Relaxed structures from a DFT study of the reaction SiH2Cl2(g) + H* → SiH2Cl* + HCl(g) (exchange with a surface group; the two bonds swap partners) at a surface Ge atom on H-covered Ge(111)

They can include metastable forms and reference structures, such as a clean host or a free molecule. Learned potentials proposed many of the starting structures, and made any amorphous part.

A slab (Cl2Ge72H20Si), relaxed in r2SCAN+rVV10 with the first 27 atoms held:
95
Lattice="12.0007 0 0 -6.0004 10.3929 0 0 0 30" pbc="T T F"
H 0 0 6
H 4 0 6
H 8.001 0 6
H -2 3.464 6
H 2 3.464 6
H 6 3.464 6
H -4 6.929 6
H 0 6.929 6
H 4 6.929 6
Ge 0 0 7.54
Ge 4 0 7.54
Ge 8.001 0 7.54
Ge -2 3.464 7.54
Ge 2 3.464 7.54
Ge 6 3.464 7.54
Ge -4 6.929 7.54
Ge 0 6.929 7.54
Ge 4 6.929 7.54
Ge 0 2.309 8.357
Ge 4 2.309 8.357
Ge 8.001 2.309 8.357
Ge -2 5.774 8.357
Ge 2 5.774 8.357
Ge 6 5.774 8.357
Ge -4 9.238 8.357
Ge 0 9.238 8.357
Ge 4 9.238 8.357
Ge 0.003 2.309 10.796
Ge 4.003 2.308 10.793
Ge 8.003 2.308 10.793
Ge -1.997 5.772 10.796
Ge 2.002 5.772 10.796
Ge 6.003 5.77 10.794
Ge -3.995 9.238 10.794
Ge 0.002 9.237 10.793
Ge 4 9.238 10.794
Ge 2.005 1.154 11.612
Ge 6.005 1.152 11.612
Ge 10.004 1.154 11.612
Ge 0.005 4.617 11.618
Ge 4.003 4.615 11.613
Ge 8.006 4.615 11.613
Ge -1.994 8.081 11.612
Ge 2.001 8.081 11.613
Ge 6.005 8.081 11.599
Ge 6.007 8.08 14.038
Ge 2.008 1.153 14.058
Ge 6.007 1.151 14.058
Ge 10.005 1.154 14.059
Ge 0.008 4.616 14.068
Ge 4.005 4.612 14.059
Ge 8.009 4.612 14.059
Ge -1.991 8.079 14.059
Ge 2.002 8.08 14.059
Ge -1.99 3.46 14.889
Ge 2.008 3.459 14.89
Ge 6.008 3.459 14.877
Ge -3.996 6.926 14.859
Ge 0.007 6.924 14.892
Ge 4.012 6.926 14.857
Ge -5.992 10.384 14.859
Ge -1.992 10.388 14.876
Ge 2.008 10.389 14.876
Ge -1.989 3.459 17.336
Ge 2.012 3.456 17.338
Ge 6.01 3.459 17.318
Ge -4 6.928 17.294
Ge 0.01 6.926 17.34
Ge 4.016 6.927 17.29
Ge -5.991 10.377 17.294
Ge -1.99 10.388 17.317
Ge 2.009 10.387 17.318
Ge 0.012 2.281 18.097
Ge 4.016 2.3 18.11
Ge 8.009 2.302 18.105
Ge -2.009 5.78 18.095
Ge 2.029 5.777 18.09
Ge 6.009 5.771 18.09
Ge -3.992 9.231 18.09
Ge 0.011 9.239 18.11
Ge 4.013 9.228 18.088
H 0.015 2.203 19.637
H 8.005 2.297 19.648
H -2.072 5.815 19.636
H 2.107 5.814 19.626
H 6.01 5.783 19.631
H -4 9.224 19.632
H 4.026 9.219 19.63
H 4.028 2.292 19.651
H 0.011 9.254 19.651
H -0.073 4.55 20.315
Si 0.286 4.807 21.717
Cl 0.387 6.828 21.992
Cl 2.097 3.938 22.083
H -0.699 4.255 22.664

A slab (Cl2Ge72H20Si), relaxed in r2SCAN+rVV10 with the first 27 atoms held:
95
Lattice="12.0007 0 0 -6.0004 10.3929 0 0 0 30" pbc="T T F"
H 0 0 6
H 4 0 6
H 8.001 0 6
H -2 3.464 6
H 2 3.464 6
H 6 3.464 6
H -4 6.929 6
H 0 6.929 6
H 4 6.929 6
Ge 0 0 7.54
Ge 4 0 7.54
Ge 8.001 0 7.54
Ge -2 3.464 7.54
Ge 2 3.464 7.54
Ge 6 3.464 7.54
Ge -4 6.929 7.54
Ge 0 6.929 7.54
Ge 4 6.929 7.54
Ge 0 2.309 8.357
Ge 4 2.309 8.357
Ge 8.001 2.309 8.357
Ge -2 5.774 8.357
Ge 2 5.774 8.357
Ge 6 5.774 8.357
Ge -4 9.238 8.357
Ge 0 9.238 8.357
Ge 4 9.238 8.357
Ge 0.002 2.309 10.795
Ge 4.003 2.308 10.794
Ge 8.003 2.308 10.794
Ge -1.998 5.773 10.794
Ge 2.002 5.772 10.795
Ge 6.003 5.773 10.794
Ge -3.997 9.237 10.793
Ge 0.002 9.237 10.794
Ge 4.001 9.237 10.795
Ge 2.004 1.152 11.609
Ge 6.004 1.153 11.612
Ge 10.004 1.153 11.612
Ge 0.003 4.618 11.613
Ge 4.004 4.617 11.611
Ge 8.004 4.617 11.611
Ge -1.996 8.081 11.612
Ge 2.003 8.081 11.612
Ge 6.004 8.082 11.607
Ge 2.007 1.151 14.053
Ge 6.007 1.151 14.058
Ge 10.005 1.152 14.058
Ge 0.005 4.617 14.06
Ge 4.007 4.616 14.057
Ge 8.006 4.615 14.057
Ge -1.993 8.08 14.058
Ge 2.004 8.079 14.059
Ge 6.007 8.083 14.051
Ge -1.994 3.46 14.878
Ge 2.008 3.458 14.868
Ge 6.008 3.46 14.876
Ge -3.995 6.926 14.87
Ge 0.007 6.925 14.883
Ge 4.01 6.927 14.868
Ge -5.992 10.39 14.871
Ge -1.993 10.389 14.875
Ge 2.007 10.387 14.877
Ge -1.994 3.459 17.32
Ge 2.009 3.456 17.307
Ge 6.01 3.459 17.317
Ge -3.993 6.926 17.309
Ge 0.006 6.924 17.328
Ge 4.015 6.929 17.307
Ge -5.991 10.391 17.312
Ge -1.99 10.387 17.316
Ge 2.008 10.384 17.32
Ge 0.011 2.306 18.099
Ge 4.009 2.304 18.097
Ge 8.009 2.299 18.101
Ge -1.998 5.768 18.1
Ge 2.019 5.766 18.077
Ge 6.011 5.77 18.095
Ge -3.991 9.233 18.095
Ge 0.008 9.233 18.108
Ge 4.014 9.235 18.098
H 0.02 2.303 19.642
H 4.004 2.308 19.64
H 8.008 2.291 19.644
H 2.054 5.749 19.615
H -2.022 5.773 19.64
H 6.01 5.773 19.638
H -3.99 9.229 19.638
H 0.003 9.239 19.65
H 4.029 9.236 19.639
Cl 2.092 7.911 21.849
Cl 0.072 5.237 21.901
H 2.947 5.164 21.941
Si 1.87 5.991 22.51
H 1.887 6.006 23.983

A slab (ClGe72H19Si), relaxed in r2SCAN+rVV10 with the first 27 atoms held:
93
Lattice="12.0007 0 0 -6.0004 10.3929 0 0 0 30" pbc="T T F"
H 0 0 6
H 4 0 6
H 8.001 0 6
H -2 3.464 6
H 2 3.464 6
H 6 3.464 6
H -4 6.929 6
H 0 6.929 6
H 4 6.929 6
Ge 0 0 7.54
Ge 4 0 7.54
Ge 8.001 0 7.54
Ge -2 3.464 7.54
Ge 2 3.464 7.54
Ge 6 3.464 7.54
Ge -4 6.929 7.54
Ge 0 6.929 7.54
Ge 4 6.929 7.54
Ge 0 2.309 8.357
Ge 4 2.309 8.357
Ge 8.001 2.309 8.357
Ge -2 5.774 8.357
Ge 2 5.774 8.357
Ge 6 5.774 8.357
Ge -4 9.238 8.357
Ge 0 9.238 8.357
Ge 4 9.238 8.357
Ge 0.002 2.308 10.795
Ge 4.004 2.308 10.794
Ge 8.003 2.308 10.794
Ge -1.997 5.772 10.795
Ge 2.002 5.772 10.795
Ge 6.003 5.771 10.794
Ge -3.996 9.237 10.794
Ge 0.003 9.237 10.794
Ge 4.002 9.237 10.794
Ge 2.005 1.153 11.611
Ge 6.005 1.152 11.612
Ge 10.004 1.153 11.611
Ge 0.004 4.616 11.614
Ge 4.004 4.615 11.612
Ge 8.005 4.616 11.612
Ge -1.994 8.081 11.611
Ge 2.003 8.082 11.612
Ge 6.005 8.081 11.604
Ge 6.009 8.081 14.047
Ge 2.008 1.153 14.057
Ge 6.007 1.151 14.058
Ge 10.006 1.152 14.058
Ge 0.006 4.614 14.061
Ge 4.006 4.613 14.058
Ge 8.008 4.614 14.058
Ge -1.992 8.081 14.056
Ge 2.004 8.081 14.058
Ge -1.992 3.459 14.882
Ge 2.007 3.46 14.881
Ge 6.009 3.459 14.878
Ge -3.993 6.925 14.865
Ge 0.007 6.923 14.88
Ge 4.011 6.925 14.861
Ge -5.992 10.387 14.866
Ge -1.992 10.389 14.876
Ge 2.008 10.389 14.878
Ge -1.989 3.459 17.325
Ge 2.007 3.454 17.326
Ge 6.011 3.458 17.32
Ge -3.99 6.925 17.302
Ge 0.007 6.923 17.325
Ge 4.015 6.925 17.299
Ge -5.989 10.387 17.303
Ge -1.991 10.387 17.318
Ge 2.009 10.387 17.32
Ge 0.007 2.295 18.106
Ge 4.013 2.302 18.105
Ge 8.012 2.303 18.105
Ge -1.998 5.769 18.103
Ge 2.017 5.77 18.105
Ge 6.015 5.771 18.091
Ge -3.992 9.23 18.093
Ge 0.01 9.233 18.105
Ge 4.016 9.232 18.09
H 0.008 2.257 19.644
H 4.019 2.297 19.648
H 8.012 2.301 19.647
H -2.026 5.783 19.641
H 6.021 5.78 19.634
H -3.995 9.226 19.635
H 0.009 9.238 19.648
H 4.029 9.226 19.633
Si 2.147 5.864 20.474
H 2.127 7.271 20.943
H 3.379 5.203 20.969
Cl 0.534 4.897 21.33
